Relaxed point defects in SrGa4Se7 (Pmn21)

Each is one defect in a periodic cell, named by the atoms that it adds and removes. Nearby atoms may have rearranged, and its site needn't be the most stable one. Unless it was free, the lattice is the bulk crystal's, which may come from another functional.

Sr in place of one Se atom (Ga32Se55Sr9, charge +4), loosely relaxed in r2SCAN+rVV10:
96
Lattice="0 -12.9936 0 0 -6.4968 12.4793 -15.4162 0 0" pbc="T T T"
Ga -12.237 -9.142 0.96
Ga -2.714 -9.086 1.335
Ga -3.832 -12.127 1.732
Ga -3.833 -5.353 1.67
Ga -1.761 -2.358 1.677
Ga -13.62 -2.25 1.713
Ga -11.489 -12.089 1.797
Ga -11.443 -5.159 1.797
Se -13.488 -10.784 2.136
Se -1.565 -4.755 2.166
Se -1.746 -10.988 2.268
Se -5.904 -11.208 2.378
Se -9.42 -11.148 2.435
Se -4.259 -7.655 2.419
Se -5.923 -4.492 2.401
Se -3.896 -1.453 2.433
Se -0.017 -13.929 2.502
Se -9.327 -4.375 2.499
Se -11.487 -1.378 2.519
Se -11.428 -7.469 2.601
Sr -14.704 -7.394 2.573
Se -13.586 -4.49 2.588
Sr -7.729 -13.903 2.87
Sr -7.729 -7.189 2.958
Ga -5.777 -10.831 4.735
Ga -9.613 -10.828 4.804
Ga -5.833 -4.316 4.808
Ga -3.828 -14.223 4.893
Ga -3.881 -7.629 4.877
Ga -9.519 -4.262 4.911
Ga -11.587 -14.186 4.99
Ga -11.469 -7.585 5.074
Se -1.641 -8.288 5.329
Se -5.98 -15.02 5.48
Se -7.684 -12.063 5.544
Se -11.761 -11.8 5.522
Se -3.656 -11.844 5.467
Se -9.388 -8.566 5.534
Se -5.95 -8.578 5.495
Se -13.694 -8.318 5.461
Se -3.709 -5.275 5.528
Se -1.71 -15.06 5.596
Se -9.439 -14.969 5.609
Se -13.705 -15.015 5.691
Se -7.678 -5.56 5.698
Se -11.644 -5.234 5.663
Sr -0.034 -12.324 6.028
Sr -0.023 -5.254 6.337
Ga -1.843 -8.547 7.746
Ga -3.887 -11.794 7.912
Ga -13.622 -8.582 7.885
Ga -1.931 -15.162 7.984
Ga -11.582 -11.743 7.976
Ga -3.875 -5.326 7.998
Ga -13.566 -15.123 8.087
Ga -11.589 -5.277 8.125
Sr -7.614 -13.56 8.389
Se -1.741 -10.862 8.392
Se -13.743 -10.887 8.51
Se -5.958 -10.869 8.535
Se -4.053 -14.131 8.629
Se -9.475 -10.892 8.562
Se -11.487 -7.687 8.634
Se -3.972 -7.705 8.569
Se -11.427 -14.092 8.721
Se -0.037 -7.341 8.743
Se -5.989 -4.519 8.664
Se -9.473 -17.417 8.753
Se -1.826 -17.394 8.788
Se -13.661 -17.364 8.88
Se -0.075 -13.883 8.855
Sr -7.72 -7.246 9.107
Ga -5.943 -10.884 10.94
Ga -5.839 -17.352 11.044
Ga -9.479 -10.841 10.967
Ga -3.907 -7.808 11.039
Ga -9.653 -17.46 11.108
Ga -3.97 -14.128 11.074
Ga -11.722 -13.877 11.09
Ga -11.563 -7.904 11.091
Sr -0.32 -11.417 11.206
Se -7.745 -12.32 11.626
Se -3.789 -11.787 11.687
Se -9.395 -8.583 11.711
Se -6.033 -8.612 11.685
Se -1.741 -8.565 11.749
Se -11.705 -18.586 11.818
Se -3.745 -18.475 11.763
Se -1.791 -14.886 11.818
Se -11.632 -11.611 11.826
Se -13.743 -8.627 11.795
Se -7.718 -18.576 11.918
Se -5.944 -15.137 11.865
Se -13.846 -14.564 12.009
Sr -0.01 -18.788 12.073
Se -10.105 -15.31 12.26

Sr in place of one Se atom (Ga32Se55Sr9, charge -2), loosely relaxed in r2SCAN+rVV10:
96
Lattice="0 -12.9936 0 0 -6.4968 12.4793 -15.4162 0 0" pbc="T T T"
Sr -0.012 -5.695 0.114
Ga -13.277 -9.122 1.192
Ga -13.145 -2.021 1.525
Ga -1.823 -8.773 1.711
Ga -11.477 -5.272 1.716
Ga -3.924 -11.934 1.82
Ga -3.712 -5.405 1.912
Ga -11.698 -11.639 2.044
Se -14.575 -13.234 2.1
Se -1.719 -11.102 2.342
Se -11.337 -7.622 2.318
Ga -1.639 -1.851 2.286
Se -10.972 -1.259 2.332
Se -4.448 -14.206 2.445
Se -9.245 -10.76 2.365
Se -5.922 -10.818 2.427
Se -3.945 -7.81 2.449
Se -9.31 -4.522 2.374
Se -13.548 -4.273 2.352
Se -15.255 -7.731 2.514
Se -5.91 -4.683 2.453
Se -1.622 -4.624 2.56
Sr -7.712 -13.551 2.831
Sr -7.9 -7.45 2.914
Sr -14.209 -10.58 3.506
Ga -11.523 -14.178 4.685
Ga -9.5 -10.731 4.692
Ga -11.47 -7.538 4.742
Ga -9.504 -4.244 4.748
Ga -4.07 -14.193 4.821
Ga -5.875 -10.781 4.813
Ga -5.875 -4.37 4.815
Ga -3.887 -7.75 4.88
Se -11.679 -11.763 5.328
Se -13.752 -14.804 5.375
Se -11.642 -5.211 5.43
Se -1.908 -15.066 5.454
Se -13.64 -8.248 5.503
Se -9.466 -15.001 5.564
Se -7.711 -12.052 5.645
Se -3.786 -11.865 5.59
Se -1.761 -8.617 5.57
Se -9.49 -8.519 5.594
Se -5.997 -8.539 5.588
Se -7.74 -5.602 5.64
Se -3.759 -5.412 5.604
Se -6.059 -15.144 5.659
Sr -0.303 -5.688 5.666
Sr -0.478 -12.458 6.335
Ga -13.601 -15.201 7.739
Ga -11.606 -11.852 7.803
Ga -1.996 -15.291 7.866
Ga -13.534 -8.711 7.866
Ga -11.587 -5.354 7.876
Ga -1.908 -8.757 7.974
Ga -3.911 -11.879 8.055
Ga -3.891 -5.454 8.056
Se -13.751 -11.017 8.406
Se -13.745 -4.507 8.377
Se -11.481 -14.199 8.473
Se -9.486 -11.073 8.555
Se -11.44 -7.697 8.565
Se -0.012 -7.457 8.646
Se -9.488 -4.566 8.643
Se -1.769 -4.556 8.594
Se -4.041 -14.224 8.729
Se -0.094 -14.112 8.741
Se -6.005 -11.033 8.716
Se -5.986 -4.562 8.699
Se -1.826 -11 8.774
Se -3.989 -7.772 8.76
Sr -7.702 -13.771 9.112
Sr -7.681 -7.244 9.142
Ga -11.56 -14.058 10.929
Ga -9.579 -10.77 10.938
Ga -9.701 -17.314 11.027
Ga -11.525 -7.585 11.028
Ga -5.879 -17.312 11.093
Ga -5.84 -10.794 11.12
Ga -3.887 -14.139 11.209
Ga -3.782 -7.714 11.267
Se -13.738 -14.702 11.49
Sr -15.34 -19.05 11.636
Se -9.497 -15.007 11.61
Se -13.525 -8.678 11.624
Se -9.396 -8.493 11.587
Se -11.654 -11.749 11.711
Se -5.981 -8.505 11.745
Se -11.769 -18.302 11.814
Se -3.774 -18.305 11.826
Se -6.025 -15.018 11.752
Se -1.747 -14.946 11.809
Se -7.751 -12.044 11.834
Se -7.783 -18.524 11.889
Se -3.737 -11.802 11.889
Se -1.727 -8.498 12.024

Sr in place of one Se atom (Ga32Se55Sr9, charge -4), loosely relaxed in r2SCAN+rVV10:
96
Lattice="0 -12.9936 0 0 -6.4968 12.4793 -15.4162 0 0" pbc="T T T"
Ga -13.481 -2.305 1.623
Ga -1.864 -2.236 1.593
Ga -11.57 -11.911 1.706
Ga -3.92 -11.938 1.72
Ga -2.048 -8.774 1.68
Ga -3.817 -5.443 1.733
Ga -11.264 -5.224 1.85
Se -13.741 -11.051 2.224
Ga -13.372 -8.41 2.184
Se -1.818 -11.065 2.345
Se -1.701 -4.512 2.283
Se -11.439 -1.252 2.325
Se -6.04 -11.147 2.403
Se -9.512 -10.966 2.378
Se -4.204 -7.776 2.396
Se -13.536 -4.59 2.406
Se -5.865 -4.473 2.36
Se -3.972 -1.289 2.374
Se -15.396 -14.071 2.459
Se -10.606 -7.456 2.464
Se -9.237 -4.068 2.491
Se -0.371 -7.473 2.609
Sr -7.574 -7.182 2.998
Sr -8.151 -13.725 3.084
Ga -5.704 -4.255 4.743
Ga -3.809 -14.223 4.83
Ga -5.888 -10.865 4.782
Ga -3.813 -7.775 4.831
Ga -11.087 -7.391 4.834
Ga -9.337 -4.158 4.893
Sr -12.813 -11.128 5.048
Ga -9.852 -10.781 5.016
Ga -11.07 -13.502 5.052
Se -13.392 -8.127 5.245
Se -1.724 -15.167 5.529
Se -5.931 -14.993 5.454
Se -13.564 -14.305 5.545
Se -3.693 -11.873 5.55
Se -1.695 -8.665 5.515
Se -3.61 -5.41 5.494
Se -11.491 -5.089 5.477
Se -5.885 -8.611 5.553
Se -7.498 -5.54 5.607
Se -7.734 -12.014 5.658
Se -9.146 -8.353 5.715
Sr -0.185 -5.803 5.734
Se -9.278 -15.022 5.866
Sr -0.561 -12.38 6.277
Ga -11.214 -12.016 7.452
Ga -13.508 -8.651 7.643
Ga -13.494 -14.973 7.823
Ga -1.843 -8.757 7.911
Ga -11.582 -5.237 7.921
Ga -1.84 -15.294 7.951
Ga -3.877 -11.921 8.028
Se -13.679 -10.973 8.037
Ga -3.846 -5.428 7.96
Se -13.75 -4.347 8.257
Se -3.969 -14.303 8.606
Se -6.027 -11.199 8.633
Se -3.971 -7.78 8.597
Se -11.492 -7.609 8.616
Se -15.374 -7.435 8.554
Se -5.992 -4.661 8.572
Se -1.741 -4.576 8.624
Se -9.384 -10.881 8.722
Se -9.445 -4.541 8.666
Se -1.819 -10.986 8.767
Se -11.45 -14.199 8.885
Se -0.049 -14.005 8.872
Sr -8.044 -7.467 8.932
Sr -8.058 -13.778 9.044
Ga -5.911 -17.368 10.95
Ga -5.879 -10.906 11.013
Ga -9.601 -17.319 11.056
Ga -3.892 -14.257 11.063
Ga -9.561 -10.797 11.055
Ga -11.607 -7.656 11.091
Ga -3.925 -7.71 11.055
Ga -11.605 -14.202 11.288
Se -6.037 -15.078 11.614
Se -6.033 -8.604 11.622
Se -3.81 -18.357 11.736
Se -11.757 -18.298 11.702
Se -13.73 -8.54 11.692
Se -9.482 -8.503 11.713
Se -1.765 -8.446 11.688
Se -7.738 -18.636 11.792
Se -9.415 -15.064 11.76
Se -1.8 -15.102 11.777
Se -3.752 -11.903 11.751
Se -7.731 -12.102 11.928
Se -11.615 -11.789 11.878
Se -13.669 -14.994 12.019
Sr -15.376 -18.75 12.318
Sr -15.334 -12.472 12.441

Sr in place of one Se atom (Ga32Se55Sr9, charge +3, atomic moments summing to 0.6 μB), loosely relaxed in r2SCAN+rVV10:
96
Lattice="0 -12.9936 0 0 -6.4968 12.4793 -15.4162 0 0" pbc="T T T"
Ga -3.291 -9.259 0.931
Ga -12.32 -9.26 0.981
Ga -13.687 -2.238 1.64
Ga -11.453 -12.284 1.7
Ga -11.722 -5.333 1.697
Ga -4.001 -5.19 1.808
Ga -1.791 -2.296 1.763
Ga -3.683 -11.932 1.874
Se -13.424 -11.022 2.143
Se -13.943 -4.559 2.135
Se -1.634 -10.746 2.28
Se -9.371 -11.398 2.351
Se -5.844 -11.087 2.438
Sr -0.356 -7.652 2.371
Se -9.538 -4.781 2.399
Se -11.488 -1.581 2.416
Se -3.891 -14.271 2.522
Se -0.017 -13.87 2.511
Se -1.816 -4.588 2.515
Se -6.091 -4.275 2.514
Se -12.435 -7.48 2.582
Se -4.186 -7.49 2.551
Sr -7.429 -13.916 2.857
Sr -7.468 -7.215 2.944
Ga -9.62 -10.884 4.661
Ga -5.778 -10.773 4.803
Ga -9.602 -4.392 4.78
Ga -11.542 -14.27 4.864
Ga -11.626 -7.684 4.88
Ga -5.906 -4.233 4.935
Ga -3.799 -14.142 4.983
Ga -3.946 -7.515 4.979
Se -9.475 -8.564 5.188
Se -9.388 -15.083 5.409
Se -1.711 -8.196 5.428
Se -7.693 -12.039 5.541
Se -11.718 -11.889 5.47
Se -3.652 -11.76 5.541
Se -13.78 -8.451 5.533
Se -13.66 -15.076 5.603
Se -5.944 -14.934 5.627
Se -5.982 -8.543 5.611
Se -11.713 -5.329 5.607
Se -3.775 -5.177 5.637
Se -1.688 -14.988 5.653
Se -7.73 -5.565 5.716
Sr -15.337 -12.289 5.965
Sr -15.32 -5.356 6.324
Ga -1.781 -8.544 7.844
Ga -11.51 -11.83 7.924
Ga -13.563 -8.628 7.902
Ga -13.483 -15.168 7.996
Ga -1.832 -15.113 8.046
Ga -3.796 -11.712 7.99
Ga -11.524 -5.317 8.074
Ga -3.817 -5.262 8.097
Sr -7.581 -13.526 8.313
Se -13.642 -10.941 8.515
Se -9.436 -10.901 8.511
Se -1.633 -10.851 8.485
Se -5.91 -10.839 8.573
Se -11.393 -7.725 8.562
Se -9.424 -17.4 8.746
Se -5.928 -17.411 8.737
Se -11.317 -14.176 8.657
Se -3.964 -14.053 8.704
Se -3.902 -7.654 8.654
Se -13.588 -17.395 8.824
Se -1.73 -17.363 8.811
Se -15.343 -13.855 8.799
Se -15.375 -7.356 8.809
Sr -7.634 -7.183 9.158
Ga -9.505 -10.921 10.923
Ga -11.714 -14.048 11.042
Ga -5.977 -10.84 10.98
Ga -11.486 -7.891 11.013
Ga -9.588 -17.413 11.126
Ga -5.744 -17.327 11.105
Ga -3.797 -13.874 11.108
Ga -3.843 -7.789 11.13
Sr -15.248 -11.374 11.285
Se -7.733 -12.373 11.601
Se -11.621 -18.585 11.741
Se -11.695 -11.739 11.709
Se -9.369 -8.669 11.696
Se -6.021 -8.55 11.717
Se -13.696 -8.502 11.709
Se -13.817 -14.899 11.798
Se -3.834 -11.585 11.824
Se -1.686 -8.573 11.837
Se -7.645 -18.532 11.935
Se -3.665 -18.448 11.866
Se -1.681 -14.57 11.961
Se -5.634 -15.12 12.056
Sr -0.023 -18.688 12.171
Se -10.102 -15.325 12.385

Sr in place of one Se atom (Ga32Se55Sr9, charge +1, atomic moments summing to 0.6 μB), relaxed in r2SCAN+rVV10:
96
Lattice="0 -12.9936 0 0 -6.4968 12.4793 -15.4162 0 0" pbc="T T T"
Ga -11.388 -11.902 1.598
Ga -1.828 -8.753 1.668
Ga -13.461 -8.692 1.652
Ga -1.806 -2.271 1.684
Ga -13.48 -2.207 1.682
Ga -3.771 -11.916 1.778
Ga -3.773 -5.405 1.786
Ga -11.499 -5.311 1.755
Se -9.268 -11.106 2.287
Se -11.319 -1.225 2.317
Se -5.915 -11.139 2.371
Se -13.488 -10.989 2.379
Se -1.658 -11.023 2.393
Se -3.947 -7.763 2.426
Se -11.324 -7.702 2.38
Se -13.638 -4.48 2.377
Se -9.35 -4.473 2.353
Se -5.877 -4.521 2.414
Se -1.658 -4.543 2.412
Se -3.916 -1.279 2.44
Se -15.382 -13.979 2.495
Se -15.372 -7.502 2.487
Sr -7.567 -7.201 2.513
Sr -7.54 -13.977 2.864
Ga -9.625 -11.449 4.627
Ga -11.06 -13.637 4.738
Ga -5.871 -10.886 4.745
Ga -9.48 -4.323 4.74
Ga -11.533 -7.645 4.804
Ga -5.836 -4.454 4.813
Ga -3.834 -14.327 4.898
Ga -3.92 -7.802 4.897
Sr -12.602 -10.849 5.364
Se -6.078 -8.624 5.414
Se -11.569 -5.317 5.424
Se -5.934 -15.188 5.536
Se -9.334 -15.086 5.523
Se -13.382 -13.978 5.475
Se -13.828 -8.099 5.454
Se -7.724 -5.764 5.516
Se -1.692 -15.142 5.567
Se -7.601 -12.224 5.644
Se -3.785 -11.951 5.579
Se -1.788 -8.625 5.558
Se -3.724 -5.452 5.57
Se -9.977 -9.215 5.7
Sr -0.371 -5.574 5.932
Sr -0.697 -12.189 6.029
Ga -13.492 -14.883 7.725
Ga -13.654 -8.481 7.848
Ga -11.591 -5.222 7.879
Ga -1.865 -15.198 7.977
Ga -1.92 -8.677 7.957
Ga -3.877 -5.347 8.038
Ga -3.892 -11.842 8.061
Se -13.825 -10.857 8.115
Se -13.731 -17.226 8.189
Se -5.987 -17.489 8.645
Se -11.527 -7.583 8.597
Se -9.439 -4.499 8.572
Se -1.783 -17.453 8.699
Se -3.989 -14.203 8.688
Se -11.394 -14.079 8.663
Se -0.023 -13.852 8.706
Se -9.369 -10.965 8.672
Se -6.007 -11.017 8.688
Se -1.816 -10.924 8.736
Se -4.04 -7.697 8.693
Se -0.097 -7.311 8.736
Ga -11.68 -11.62 9.032
Sr -7.752 -13.752 9.11
Sr -7.663 -7.279 9.112
Ga -9.536 -17.307 10.955
Ga -5.816 -17.3 11.037
Ga -11.516 -14.203 11.107
Ga -3.844 -14.179 11.146
Ga -9.447 -10.752 11.061
Ga -5.794 -10.819 11.078
Ga -11.553 -7.635 11.058
Ga -3.874 -7.685 11.158
Se -11.693 -18.261 11.659
Se -9.4 -15.051 11.729
Se -11.647 -11.783 11.713
Se -9.417 -8.456 11.681
Se -7.682 -18.567 11.804
Se -3.695 -18.328 11.793
Se -13.65 -15.003 11.754
Se -5.966 -15.03 11.756
Se -1.716 -15.021 11.767
Se -3.676 -11.831 11.806
Se -5.983 -8.552 11.79
Se -13.652 -8.486 11.754
Se -1.749 -8.55 11.774
Se -7.651 -12.088 11.906
Sr -0.068 -18.839 12.231
Sr -15.408 -12.278 12.301

Sr in place of one Se atom (Ga32Se55Sr9, charge -1, atomic moments summing to 0.6 μB), loosely relaxed in r2SCAN+rVV10:
96
Lattice="0 -12.9936 0 0 -6.4968 12.4793 -15.4162 0 0" pbc="T T T"
Sr -15.326 -5.736 0.032
Ga -13.224 -9.038 1.317
Ga -13.269 -2.079 1.57
Ga -1.82 -8.672 1.697
Ga -11.46 -5.243 1.732
Ga -3.868 -11.903 1.796
Ga -3.749 -5.358 1.848
Ga -1.634 -1.999 1.949
Ga -11.779 -11.68 2.06
Se -14.863 -13.404 2.181
Se -11.254 -7.584 2.328
Se -4.073 -14.23 2.428
Se -5.943 -10.971 2.422
Se -1.739 -10.976 2.356
Se -9.346 -10.884 2.361
Se -3.955 -7.749 2.432
Se -5.917 -4.6 2.429
Se -9.306 -4.442 2.384
Se -13.575 -4.339 2.372
Se -11.117 -1.285 2.356
Se -15.269 -7.638 2.541
Se -1.633 -4.525 2.457
Sr -7.811 -13.663 2.868
Sr -7.858 -7.339 2.899
Sr -14.296 -10.591 3.506
Ga -11.56 -14.184 4.728
Ga -9.533 -10.745 4.694
Ga -11.449 -7.539 4.75
Ga -5.869 -10.803 4.806
Ga -5.85 -4.345 4.799
Ga -9.506 -4.229 4.764
Ga -3.963 -14.197 4.853
Ga -3.88 -7.727 4.868
Se -13.759 -14.853 5.432
Se -11.721 -11.769 5.356
Se -6.043 -15.076 5.529
Se -1.845 -15.112 5.512
Se -5.988 -8.544 5.539
Se -13.615 -8.276 5.495
Se -11.634 -5.218 5.455
Se -9.475 -14.981 5.566
Se -7.726 -12.044 5.641
Se -3.752 -11.859 5.584
Se -1.751 -8.586 5.553
Se -9.46 -8.521 5.564
Se -7.719 -5.57 5.637
Se -3.74 -5.387 5.587
Sr -0.215 -5.689 5.749
Sr -0.431 -12.476 6.384
Ga -13.588 -15.211 7.798
Ga -11.618 -11.864 7.827
Ga -1.958 -15.293 7.922
Ga -1.91 -8.765 7.947
Ga -13.519 -8.726 7.861
Ga -11.577 -5.366 7.902
Ga -3.913 -11.883 8.048
Ga -3.894 -5.437 8.044
Se -13.749 -11.016 8.448
Se -13.736 -4.525 8.416
Se -11.471 -14.205 8.514
Se -9.499 -11.065 8.558
Se -11.431 -7.711 8.582
Se -0.005 -7.469 8.626
Se -1.764 -4.568 8.614
Se -4.032 -14.237 8.702
Se -6.017 -11.047 8.703
Se -3.993 -7.766 8.734
Se -9.489 -4.552 8.655
Se -5.987 -4.547 8.688
Se -0.07 -14.112 8.809
Se -1.829 -11 8.77
Sr -7.742 -13.77 9.125
Sr -7.707 -7.235 9.158
Ga -9.604 -10.771 10.937
Ga -9.713 -17.318 11.039
Ga -11.55 -14.078 10.973
Ga -11.533 -7.607 11.05
Ga -5.889 -17.302 11.087
Ga -5.87 -10.791 11.105
Ga -3.888 -14.128 11.181
Ga -3.82 -7.686 11.227
Sr -15.259 -18.988 11.54
Se -13.702 -14.803 11.545
Se -9.486 -15.021 11.642
Se -9.411 -8.504 11.623
Se -6.017 -15.008 11.75
Se -11.677 -11.758 11.732
Se -13.555 -8.674 11.651
Se -11.788 -18.325 11.825
Se -3.766 -18.293 11.809
Se -1.742 -14.909 11.797
Se -7.774 -12.039 11.841
Se -3.757 -11.782 11.845
Se -5.987 -8.501 11.764
Se -7.788 -18.523 11.884
Se -1.706 -8.478 11.894

Sr in place of one Se atom (Ga32Se55Sr9, charge -3, atomic moments summing to 0.6 μB), relaxed in r2SCAN+rVV10:
96
Lattice="0 -12.9936 0 0 -6.4968 12.4793 -15.4162 0 0" pbc="T T T"
Ga -13.459 -2.236 1.605
Ga -1.833 -2.245 1.619
Ga -11.473 -11.918 1.676
Ga -3.882 -11.939 1.739
Ga -1.952 -8.749 1.685
Ga -3.825 -5.429 1.736
Ga -11.398 -5.247 1.816
Ga -13.421 -8.579 1.926
Se -13.675 -11.041 2.2
Se -1.77 -11.047 2.339
Se -1.698 -4.534 2.308
Se -11.404 -1.236 2.339
Se -15.378 -14.02 2.444
Se -6.012 -11.163 2.405
Se -9.465 -10.92 2.385
Se -4.107 -7.777 2.385
Se -10.997 -7.555 2.444
Se -13.604 -4.508 2.382
Se -5.902 -4.525 2.364
Se -3.939 -1.299 2.387
Se -9.315 -4.263 2.476
Se -0.156 -7.49 2.564
Sr -7.758 -7.218 2.938
Sr -8.101 -13.688 3.095
Ga -5.741 -4.262 4.744
Ga -3.794 -14.24 4.845
Ga -5.873 -10.869 4.781
Ga -3.828 -7.752 4.829
Ga -11.238 -7.417 4.875
Ga -9.39 -4.211 4.891
Ga -9.865 -10.784 5.01
Ga -11.035 -13.487 5.103
Sr -12.816 -11.15 5.081
Se -5.927 -14.991 5.447
Se -13.497 -8.161 5.36
Se -13.548 -14.317 5.549
Se -3.68 -11.878 5.549
Se -5.913 -8.601 5.504
Se -1.693 -8.605 5.501
Se -3.64 -5.392 5.503
Se -11.568 -5.096 5.484
Se -1.706 -15.182 5.552
Se -9.219 -8.328 5.616
Se -7.529 -5.569 5.596
Se -7.739 -11.989 5.669
Se -9.25 -15.056 5.808
Sr -0.195 -5.717 5.865
Sr -0.557 -12.4 6.28
Ga -11.196 -12.002 7.474
Ga -13.539 -8.681 7.745
Ga -13.486 -14.967 7.828
Ga -1.851 -8.739 7.893
Ga -11.594 -5.243 7.931
Ga -1.836 -15.291 7.976
Ga -3.866 -11.917 8.026
Ga -3.866 -5.423 7.963
Se -13.647 -11.004 8.097
Se -13.744 -17.324 8.329
Se -3.96 -14.294 8.629
Se -6.012 -11.179 8.631
Se -3.979 -7.777 8.599
Se -11.492 -7.621 8.601
Se -15.393 -7.432 8.612
Se -6.001 -4.643 8.59
Se -1.804 -10.97 8.743
Se -9.373 -10.872 8.726
Se -1.76 -4.574 8.653
Se -9.447 -4.55 8.661
Se -11.407 -14.214 8.859
Se -0.039 -13.994 8.878
Sr -7.974 -7.432 8.97
Sr -7.997 -13.762 9.055
Ga -5.882 -17.365 10.97
Ga -9.573 -17.312 11.05
Ga -5.869 -10.893 11.011
Ga -3.875 -14.242 11.09
Ga -9.554 -10.785 11.061
Ga -11.59 -7.654 11.073
Ga -3.906 -7.723 11.063
Ga -11.544 -14.179 11.248
Se -6.013 -15.079 11.643
Se -6.022 -8.596 11.634
Se -11.724 -18.292 11.693
Se -13.716 -8.515 11.682
Se -9.475 -8.496 11.726
Se -1.757 -8.498 11.706
Se -7.72 -18.63 11.802
Se -3.776 -18.37 11.751
Se -9.391 -15.056 11.787
Se -1.758 -15.063 11.778
Se -3.743 -11.885 11.757
Se -11.639 -11.787 11.838
Se -13.65 -14.973 11.949
Se -7.725 -12.098 11.918
Sr -0.028 -18.773 12.246
Sr -15.355 -12.379 12.372

Sr in place of one Ga atom (Ga31Se56Sr9, charge -1), loosely relaxed in r2SCAN+rVV10:
96
Lattice="0 -12.9936 0 0 -6.4968 12.4793 -15.4162 0 0" pbc="T T T"
Ga -2.02 -2.211 1.555
Ga -3.91 -11.83 1.697
Ga -2.051 -8.701 1.663
Ga -3.863 -5.402 1.703
Ga -13.606 -2.314 1.683
Ga -11.63 -12.03 1.842
Ga -11.322 -5.215 1.759
Se -1.796 -10.987 2.34
Sr -13.409 -8.616 2.278
Se -1.8 -4.423 2.296
Se -4.098 -14.168 2.359
Se -9.515 -11.099 2.434
Se -6.022 -10.989 2.377
Se -4.208 -7.73 2.373
Se -13.576 -4.629 2.364
Se -5.926 -4.45 2.367
Se -9.261 -4.186 2.417
Se -11.433 -1.396 2.422
Se -0.119 -14.116 2.489
Se -10.717 -7.455 2.496
Se -13.766 -11.453 2.552
Se -0.493 -7.258 2.613
Sr -7.717 -13.797 2.911
Sr -7.616 -7.135 2.934
Ga -5.774 -4.292 4.749
Ga -3.881 -14.138 4.813
Ga -9.536 -10.816 4.818
Ga -5.827 -10.769 4.756
Ga -3.851 -7.69 4.812
Ga -9.443 -4.169 4.811
Ga -11.539 -14.166 4.871
Ga -11.235 -7.487 4.887
Se -13.466 -8.28 5.403
Se -13.657 -14.994 5.52
Se -5.964 -15.036 5.486
Se -1.77 -15.001 5.464
Se -11.659 -11.802 5.524
Se -3.719 -11.799 5.49
Se -1.748 -8.568 5.49
Se -5.941 -8.52 5.526
Se -3.677 -5.334 5.484
Se -11.537 -5.18 5.534
Se -9.405 -14.916 5.585
Se -7.646 -12.056 5.614
Se -7.643 -5.511 5.634
Se -9.303 -8.592 5.659
Sr -15.398 -12.312 5.834
Sr -0.154 -5.782 5.8
Ga -13.533 -8.678 7.808
Ga -13.572 -15.198 7.921
Ga -1.884 -15.206 7.855
Ga -3.857 -11.875 7.95
Ga -1.895 -8.752 7.868
Ga -11.58 -11.861 7.972
Ga -3.841 -5.358 7.952
Ga -11.58 -5.3 7.993
Se -13.714 -10.95 8.466
Se -4.004 -14.23 8.597
Se -5.983 -11.061 8.617
Se -9.454 -11.035 8.62
Se -1.749 -11.013 8.585
Se -11.464 -7.671 8.64
Se -4 -7.708 8.6
Se -0.008 -7.456 8.594
Se -13.723 -4.496 8.551
Se -5.977 -4.549 8.605
Se -1.729 -4.488 8.556
Se -9.464 -17.509 8.695
Se -11.474 -14.187 8.675
Se -0.037 -13.929 8.673
Sr -7.799 -13.762 9.127
Sr -7.74 -7.242 9.114
Ga -5.881 -17.272 10.99
Ga -3.891 -14.164 11.05
Ga -9.561 -10.775 10.995
Ga -5.838 -10.797 10.993
Ga -3.899 -7.615 11.047
Ga -9.622 -17.281 11.083
Ga -11.599 -7.653 11.109
Ga -11.638 -14.136 11.16
Se -3.776 -18.261 11.72
Se -9.478 -14.998 11.714
Se -6.027 -14.992 11.658
Se -3.732 -11.814 11.723
Se -9.451 -8.487 11.663
Se -5.998 -8.516 11.675
Se -1.767 -8.396 11.68
Se -11.726 -18.314 11.839
Se -1.805 -15.028 11.752
Se -13.727 -14.895 11.804
Se -11.632 -11.744 11.788
Se -13.717 -8.502 11.768
Se -7.724 -18.528 11.86
Se -7.706 -12.021 11.856
Sr -0.062 -12.342 12.322
Sr -15.341 -18.729 12.391
